Relaxed surfaces of Zn (P63/mmc)

Miller indices refer to the conventional cell with roughly a = 2.6 Å, c = 9.8 Å. A slab's termination, or an adsorbate's site, needn't be the most stable one. Unless it was free, the lattice is the bulk crystal's, which may come from another functional.

A (0001) slab (Zn8), relaxed in r2SCAN+rVV10 with the first 4 atoms held:
8
Lattice="2.5993 0 0 -1.2997 2.2511 0 0 0 30.9559" pbc="T T F"
Zn 0 1.501 11.832
Zn 0 0 14.263
Zn 1.3 0.75 16.693
Zn 0 0 19.124
Zn 1.3 0.75 6.928
Zn 0 0 9.411
Zn 0 1.501 21.543
Zn 0 0 23.995

A (20-21) slab (Zn40), relaxed in r2SCAN+rVV10 with the first 13 atoms held:
40
Lattice="2.5993 0 0 1.2997 19.5766 0 0 0 25.0276" pbc="T T F"
Zn 1.3 14.229 10.883
Zn 2.599 11.728 11.349
Zn 1.3 19.059 11.442
Zn 1.3 6.813 11.535
Zn 2.599 4.312 12.001
Zn 1.3 1.811 12.467
Zn 2.599 9.141 12.56
Zn 1.3 16.472 12.654
Zn 2.599 13.971 13.119
Zn 1.3 11.47 13.585
Zn 2.599 18.8 13.678
Zn 2.599 6.554 13.772
Zn 1.3 4.053 14.238
Zn 1.299 7.354 7.02
Zn 2.598 5.104 7.311
Zn 1.298 2.88 7.735
Zn 2.599 9.466 7.836
Zn 2.597 0.712 7.903
Zn 2.597 18.153 8.117
Zn 1.298 15.919 8.292
Zn 2.599 13.737 8.505
Zn 1.299 11.557 8.773
Zn 2.598 7.116 9.368
Zn 1.299 4.735 9.74
Zn 2.6 2.268 10.175
Zn 1.3 9.368 10.294
Zn 2.598 16.88 10.464
Zn 2.599 1.655 14.619
Zn 1.3 8.667 14.83
Zn 1.299 13.36 15.364
Zn 2.599 10.847 15.693
Zn 1.301 19.08 16.128
Zn 1.3 6.224 16.276
Zn 2.6 3.963 16.646
Zn 2.602 16.977 16.74
Zn 1.3 1.718 16.951
Zn 2.6 8.329 17.248
Zn 1.303 14.916 17.47
Zn 2.601 12.726 17.817
Zn 1.3 10.457 18.012

A (10-14) slab (Zn28), relaxed in r2SCAN+rVV10 with the first 10 atoms held:
28
Lattice="2.5993 0 0 0 13.2523 0 0 0 24.951" pbc="T T F"
Zn 0 4.075 10.824
Zn 0 10.701 10.824
Zn 0 6.878 11.374
Zn 1.3 12.995 11.925
Zn 1.3 2.546 12.476
Zn 1.3 9.172 12.476
Zn 1.3 5.349 13.026
Zn 0 11.465 13.577
Zn 0 1.016 14.127
Zn 0 7.642 14.127
Zn 1.3 6.635 6.856
Zn 0 8.795 7.445
Zn 0 4.419 7.512
Zn 0 13.161 8.036
Zn 1.3 2.234 8.21
Zn 1.3 10.921 8.358
Zn 1.3 5.792 9.401
Zn 1.3 8.523 9.786
Zn 0 1.397 10.395
Zn 0 3.694 14.556
Zn 1.3 9.82 15.165
Zn 1.3 12.552 15.55
Zn 1.3 7.422 16.593
Zn 1.3 2.858 16.741
Zn 0 5.182 16.915
Zn 0 0.672 17.439
Zn 0 9.548 17.506
Zn 1.3 11.708 18.095

A (10-11) slab (Zn56), relaxed in r2SCAN+rVV10 with the first 26 atoms held:
56
Lattice="2.5993 0 0 0 19.9611 0 0 0 29.2916" pbc="T T F"
Zn 1.3 8.965 11.356
Zn 0 18.946 11.356
Zn 1.3 6.258 12.27
Zn 0 16.239 12.27
Zn 0 3.721 12.453
Zn 1.3 13.701 12.453
Zn 1.3 1.184 12.635
Zn 0 11.164 12.635
Zn 0 8.457 13.549
Zn 1.3 18.438 13.549
Zn 0 5.751 14.463
Zn 1.3 15.731 14.463
Zn 1.3 3.213 14.646
Zn 0 13.194 14.646
Zn 0 0.676 14.829
Zn 1.3 10.656 14.829
Zn 1.3 7.95 15.742
Zn 0 17.93 15.742
Zn 1.3 5.243 16.656
Zn 0 15.223 16.656
Zn 0 2.705 16.839
Zn 1.3 12.686 16.839
Zn 1.3 0.168 17.022
Zn 0 10.149 17.022
Zn 0 7.442 17.935
Zn 1.3 17.422 17.935
Zn 1.3 14.386 7.771
Zn 0 16.617 7.833
Zn 0 5.212 7.894
Zn 1.3 7.502 7.901
Zn 0 0.778 8.022
Zn 1.3 2.948 7.951
Zn 0 12.161 8.107
Zn 0 9.545 8.927
Zn 1.3 18.748 8.889
Zn 1.3 16.438 10.138
Zn 1.3 4.454 10.247
Zn 0 6.854 10.16
Zn 0 14.025 10.204
Zn 1.3 11.538 10.349
Zn 0 1.99 10.421
Zn 0 4.437 18.87
Zn 1.3 14.849 18.942
Zn 1.3 1.972 19.045
Zn 0 12.362 19.087
Zn 0 19.534 19.131
Zn 1.3 9.949 19.153
Zn 1.3 7.64 20.402
Zn 0 16.842 20.364
Zn 0 14.226 21.184
Zn 1.3 3.478 21.341
Zn 0 5.649 21.27
Zn 0 1.215 21.397
Zn 1.3 18.886 21.391
Zn 0 9.77 21.459
Zn 1.3 12.002 21.52

A (20-21) slab (Zn80), relaxed in r2SCAN+rVV10 with the first 26 atoms held:
80
Lattice="2.5993 0 0 0 39.1532 0 0 0 25.1208" pbc="T T F"
Zn 1.3 14.229 10.883
Zn 0 33.806 10.883
Zn 0 11.728 11.349
Zn 1.3 31.305 11.349
Zn 1.3 19.059 11.442
Zn 0 38.635 11.442
Zn 1.3 6.813 11.535
Zn 0 26.389 11.535
Zn 0 4.312 12.001
Zn 1.3 23.888 12.001
Zn 1.3 1.811 12.467
Zn 0 21.387 12.467
Zn 0 9.141 12.56
Zn 1.3 28.718 12.56
Zn 1.3 16.472 12.654
Zn 0 36.048 12.654
Zn 0 13.971 13.119
Zn 1.3 33.547 13.119
Zn 1.3 11.47 13.585
Zn 0 31.046 13.585
Zn 0 18.8 13.678
Zn 1.3 38.377 13.678
Zn 0 6.554 13.772
Zn 1.3 26.13 13.772
Zn 1.3 4.053 14.238
Zn 0 23.629 14.238
Zn 1.3 7.673 7.076
Zn 0 27.071 7.094
Zn 0 5.38 7.31
Zn 1.3 24.789 7.399
Zn 1.3 3.119 7.624
Zn 1.3 29.272 7.817
Zn 0 0.956 7.909
Zn 0 9.826 7.882
Zn 0 22.605 8.084
Zn 1.3 16.642 8.188
Zn 0 35.882 8.208
Zn 0 14.333 8.491
Zn 1.3 33.653 8.484
Zn 0 31.42 8.719
Zn 1.3 12.002 8.817
Zn 1.3 38.191 8.91
Zn 0 18.888 8.97
Zn 0 7.311 9.402
Zn 1.3 27.004 9.434
Zn 1.3 4.862 9.719
Zn 1.3 21.164 9.827
Zn 0 24.56 9.792
Zn 0 2.412 10.163
Zn 1.3 9.552 10.286
Zn 0 29.186 10.293
Zn 0 16.629 10.498
Zn 1.3 36.167 10.505
Zn 0 1.692 14.616
Zn 1.3 21.23 14.623
Zn 1.3 8.673 14.827
Zn 0 28.307 14.835
Zn 1.3 35.447 14.957
Zn 1.3 13.299 15.329
Zn 0 16.695 15.293
Zn 0 32.997 15.402
Zn 0 10.854 15.687
Zn 1.3 30.548 15.719
Zn 1.3 18.971 16.151
Zn 0 38.821 16.211
Zn 0 25.856 16.303
Zn 1.3 6.439 16.402
Zn 0 4.205 16.637
Zn 1.3 23.526 16.63
Zn 1.3 1.977 16.913
Zn 0 21.216 16.932
Zn 1.3 15.254 17.037
Zn 1.3 28.033 17.239
Zn 1.3 36.903 17.212
Zn 0 8.587 17.304
Zn 0 34.74 17.497
Zn 0 13.07 17.721
Zn 1.3 32.479 17.81
Zn 1.3 10.787 18.027
Zn 0 30.186 18.045

A (20-23) slab (Zn80), relaxed in r2SCAN+rVV10 with the first 26 atoms held:
80
Lattice="2.5993 0 0 0 41.1719 0 0 0 24.5726" pbc="T T F"
Zn 1.3 8.447 10.691
Zn 0 29.033 10.691
Zn 1.3 0.573 11.134
Zn 0 21.159 11.134
Zn 0 3.116 11.223
Zn 1.3 23.702 11.223
Zn 1.3 5.658 11.312
Zn 0 26.244 11.312
Zn 0 18.371 11.755
Zn 1.3 38.957 11.755
Zn 0 10.497 12.198
Zn 1.3 31.083 12.198
Zn 1.3 13.039 12.286
Zn 0 33.625 12.286
Zn 0 15.582 12.375
Zn 1.3 36.168 12.375
Zn 0 7.708 12.818
Zn 1.3 28.294 12.818
Zn 1.3 2.377 13.35
Zn 1.3 20.421 13.261
Zn 0 22.963 13.35
Zn 0 41.007 13.261
Zn 0 4.92 13.438
Zn 1.3 25.506 13.438
Zn 1.3 17.632 13.881
Zn 0 38.218 13.881
Zn 0 5.537 6.779
Zn 1.3 7.747 7.279
Zn 0 19.452 7.337
Zn 0 34.464 7.613
Zn 1.3 32.301 7.743
Zn 0 12.378 7.858
Zn 1.3 14.652 7.853
Zn 0 16.913 7.954
Zn 1.3 36.599 7.967
Zn 0 27.723 8.192
Zn 0 38.764 8.421
Zn 0 9.634 8.48
Zn 1.3 21.362 8.486
Zn 1.3 29.892 8.544
Zn 1.3 40.89 8.512
Zn 1.3 4.072 8.574
Zn 0 1.83 8.929
Zn 0 23.488 8.884
Zn 1.3 25.702 9.024
Zn 0 6.496 9.308
Zn 1.3 18.9 9.596
Zn 1.3 11.365 10.036
Zn 0 31.887 10.041
Zn 1.3 34.398 10.09
Zn 0 13.85 10.168
Zn 1.3 16.279 10.257
Zn 0 36.952 10.331
Zn 1.3 9.713 14.242
Zn 0 30.386 14.315
Zn 1.3 32.815 14.405
Zn 0 12.267 14.482
Zn 1.3 14.778 14.532
Zn 0 35.3 14.536
Zn 0 27.765 14.977
Zn 1.3 40.169 15.264
Zn 0 20.963 15.549
Zn 1.3 3.663 15.644
Zn 1.3 23.177 15.688
Zn 0 1.421 15.999
Zn 0 16.773 16.028
Zn 0 5.775 16.061
Zn 0 25.303 16.087
Zn 1.3 37.031 16.093
Zn 1.3 7.9 16.152
Zn 1.3 18.941 16.381
Zn 0 10.066 16.606
Zn 1.3 29.752 16.619
Zn 0 32.013 16.719
Zn 1.3 34.287 16.715
Zn 0 14.364 16.83
Zn 1.3 12.2 16.959
Zn 1.3 27.213 17.235
Zn 0 38.918 17.293
Zn 1.3 41.128 17.794

A (11-26) slab (Zn44), relaxed in r2SCAN+rVV10 with the first 16 atoms held:
44
Lattice="4.5022 0 0 0 12.4641 0 0 0 24.5858" pbc="T T F"
Zn 0 2.166 10.519
Zn 2.251 8.398 10.519
Zn 0.75 4.876 11.026
Zn 1.501 11.108 11.026
Zn 2.251 1.353 11.532
Zn 0 7.585 11.532
Zn 3.001 4.063 12.039
Zn 3.752 10.295 12.039
Zn 0 0.54 12.546
Zn 2.251 6.772 12.546
Zn 0.75 3.25 13.053
Zn 1.501 9.482 13.053
Zn 0 5.959 13.56
Zn 2.251 12.191 13.56
Zn 3.001 2.436 14.067
Zn 3.752 8.669 14.067
Zn 2.249 2.191 7.467
Zn 0.002 8.423 7.467
Zn 2.212 4.745 7.748
Zn 0.039 10.978 7.748
Zn 4.489 5.951 7.776
Zn 2.265 12.183 7.776
Zn 0.004 0.989 7.857
Zn 2.247 7.221 7.857
Zn 4.485 3.46 8.062
Zn 2.268 9.692 8.062
Zn 2.244 3.236 9.81
Zn 0.007 9.468 9.81
Zn 3.031 5.874 10.098
Zn 3.723 12.106 10.098
Zn 2.268 4.981 14.416
Zn 4.485 11.213 14.416
Zn 0.78 1.41 14.795
Zn 1.471 7.642 14.795
Zn 4.472 4.893 16.297
Zn 2.281 11.125 16.297
Zn 2.148 3.559 16.571
Zn 0.103 9.791 16.571
Zn 2.265 6.112 16.823
Zn 4.489 12.344 16.823
Zn 2.239 1.104 16.942
Zn 4.372 2.444 16.932
Zn 0.012 7.336 16.942
Zn 2.381 8.676 16.932

A (10-12) slab (Zn28), relaxed in r2SCAN+rVV10 with the first 9 atoms held:
28
Lattice="2.5993 0 0 0 10.7151 0 0 0 27.8987" pbc="T T F"
Zn 1.3 5.041 11.396
Zn 0 9.768 12.758
Zn 1.3 1.574 13.098
Zn 0 6.932 13.098
Zn 0 4.095 13.439
Zn 1.3 8.822 14.801
Zn 0 0.628 15.141
Zn 1.3 5.986 15.141
Zn 1.3 3.149 15.481
Zn 0 5.989 6.578
Zn 1.3 8.037 7.356
Zn 1.3 10.687 7.637
Zn 1.3 4.249 7.977
Zn 0 2.066 8.339
Zn 0 6.21 9.384
Zn 0 9.166 9.376
Zn 1.3 0.43 10.585
Zn 0 2.726 11.021
Zn 1.3 7.831 11.127
Zn 0 7.811 16.879
Zn 0 4.94 17.062
Zn 1.3 10.386 17.255
Zn 0 2.107 17.577
Zn 1.3 4.008 19.133
Zn 1.3 8.186 19.179
Zn 0 6.095 19.677
Zn 0 10.254 19.753
Zn 1.3 1.66 19.927

A (10-12) slab (Zn40), relaxed in r2SCAN+rVV10 with the first 12 atoms held:
40
Lattice="2.5993 0 0 0 10.7151 0 0 0 34.0269" pbc="T T F"
Zn 1.3 8.822 14.801
Zn 0 0.628 15.141
Zn 1.3 5.986 15.141
Zn 1.3 3.149 15.481
Zn 0 7.876 16.843
Zn 0 5.04 17.184
Zn 1.3 10.398 17.184
Zn 0 2.204 17.524
Zn 1.3 6.931 18.886
Zn 1.3 4.094 19.226
Zn 0 9.452 19.226
Zn 1.3 1.258 19.567
Zn 0 6.198 6.567
Zn 1.3 8.242 7.343
Zn 1.3 0.127 7.684
Zn 1.3 4.442 7.942
Zn 0 2.256 8.31
Zn 0 6.411 9.359
Zn 0 9.282 9.435
Zn 1.3 0.623 10.491
Zn 0 2.851 11.031
Zn 1.3 7.917 11.203
Zn 1.3 5.153 11.313
Zn 0 9.89 12.626
Zn 1.3 1.591 13.075
Zn 0 6.905 13.157
Zn 0 4.083 13.431
Zn 0 6.143 21.005
Zn 0 3.441 21.35
Zn 1.3 8.505 21.316
Zn 0 0.19 21.555
Zn 1.3 2.033 23.021
Zn 1.3 5.106 23.101
Zn 0 7.582 23.493
Zn 1.3 9.963 23.703
Zn 0 1.151 25.137
Zn 0 5.346 25.419
Zn 1.3 3.222 25.686
Zn 1.3 7.409 25.994
Zn 0 9.545 26.057

A (11-26) slab (Zn44), relaxed in r2SCAN+rVV10 with the first 18 atoms held:
44
Lattice="4.5022 0 0 0 12.4641 0 0 0 25.0928" pbc="T T F"
Zn 1.501 0.27 10.519
Zn 0.75 6.502 10.519
Zn 2.251 2.98 11.026
Zn 0 9.212 11.026
Zn 3.001 5.689 11.532
Zn 3.752 11.921 11.532
Zn 0 2.166 12.039
Zn 2.251 8.398 12.039
Zn 0.75 4.876 12.546
Zn 1.501 11.108 12.546
Zn 2.251 1.353 13.053
Zn 0 7.585 13.053
Zn 3.001 4.063 13.56
Zn 3.752 10.295 13.56
Zn 0 0.54 14.067
Zn 2.251 6.772 14.067
Zn 0.75 3.25 14.574
Zn 1.501 9.482 14.574
Zn 2.795 1.716 7.413
Zn 0.57 2.932 7.723
Zn 0.653 0.412 7.758
Zn 2.843 4.197 7.847
Zn 0.635 5.418 8.095
Zn 2.983 9.089 8.141
Zn 0.632 10.409 8.128
Zn 2.881 11.71 8.128
Zn 0.71 7.949 8.415
Zn 2.921 6.596 8.73
Zn 3.803 1.357 9.745
Zn 4.465 3.944 10.164
Zn 2.239 10.226 10.269
Zn 2.239 11.99 14.824
Zn 4.465 5.808 14.929
Zn 3.803 8.395 15.347
Zn 2.921 3.156 16.363
Zn 0.71 1.803 16.678
Zn 2.983 0.663 16.952
Zn 0.635 4.333 16.998
Zn 2.881 10.506 16.965
Zn 0.632 11.807 16.965
Zn 2.843 5.554 17.246
Zn 0.653 9.34 17.334
Zn 0.57 6.82 17.37
Zn 2.795 8.036 17.68

A (10-10) slab (Zn28), relaxed in r2SCAN+rVV10 with the first 12 atoms held:
28
Lattice="2.5993 0 0 0 9.7234 0 0 0 28.9473" pbc="T T F"
Zn 0 7.293 11.472
Zn 1.3 0 12.223
Zn 1.3 4.862 12.223
Zn 0 2.431 12.973
Zn 1.3 7.293 13.723
Zn 0 0 14.474
Zn 0 4.862 14.474
Zn 1.3 2.431 15.224
Zn 0 7.293 15.974
Zn 1.3 0 16.725
Zn 1.3 4.862 16.725
Zn 0 2.431 17.475
Zn 0 7.293 7.02
Zn 1.3 4.915 7.545
Zn 1.3 9.67 7.545
Zn 0 2.431 8.06
Zn 1.3 7.293 9.301
Zn 0 0.051 9.907
Zn 0 4.81 9.907
Zn 1.3 2.431 10.571
Zn 1.3 7.293 18.377
Zn 0 4.913 19.04
Zn 0 9.672 19.04
Zn 1.3 2.431 19.646
Zn 0 7.293 20.887
Zn 1.3 0.053 21.402
Zn 1.3 4.808 21.402
Zn 0 2.431 21.927

A (10-11) slab (Zn28), relaxed in r2SCAN+rVV10 with the first 12 atoms held:
28
Lattice="2.5993 0 0 1.2997 9.9805 0 0 0 28.3778" pbc="T T F"
Zn 1.3 8.965 11.356
Zn 1.3 6.258 12.27
Zn 2.599 3.721 12.453
Zn 1.3 1.184 12.635
Zn 2.599 8.457 13.549
Zn 2.599 5.751 14.463
Zn 1.3 3.213 14.646
Zn 2.599 0.676 14.829
Zn 1.3 7.95 15.742
Zn 1.3 5.243 16.656
Zn 2.599 2.705 16.839
Zn 1.3 0.168 17.022
Zn 2.599 0.574 7.708
Zn 2.599 4.853 7.777
Zn 1.3 7.038 7.822
Zn 1.3 2.681 7.88
Zn 2.599 8.933 9.084
Zn 2.599 6.539 10.128
Zn 1.3 4.216 10.213
Zn 2.599 1.763 10.338
Zn 2.599 7.293 17.976
Zn 1.3 1.997 18.999
Zn 2.599 4.742 19.116
Zn 1.3 9.435 19.074
Zn 1.3 6.848 20.365
Zn 1.3 3.571 21.145
Zn 2.599 1.268 21.344
Zn 2.599 8.946 21.348
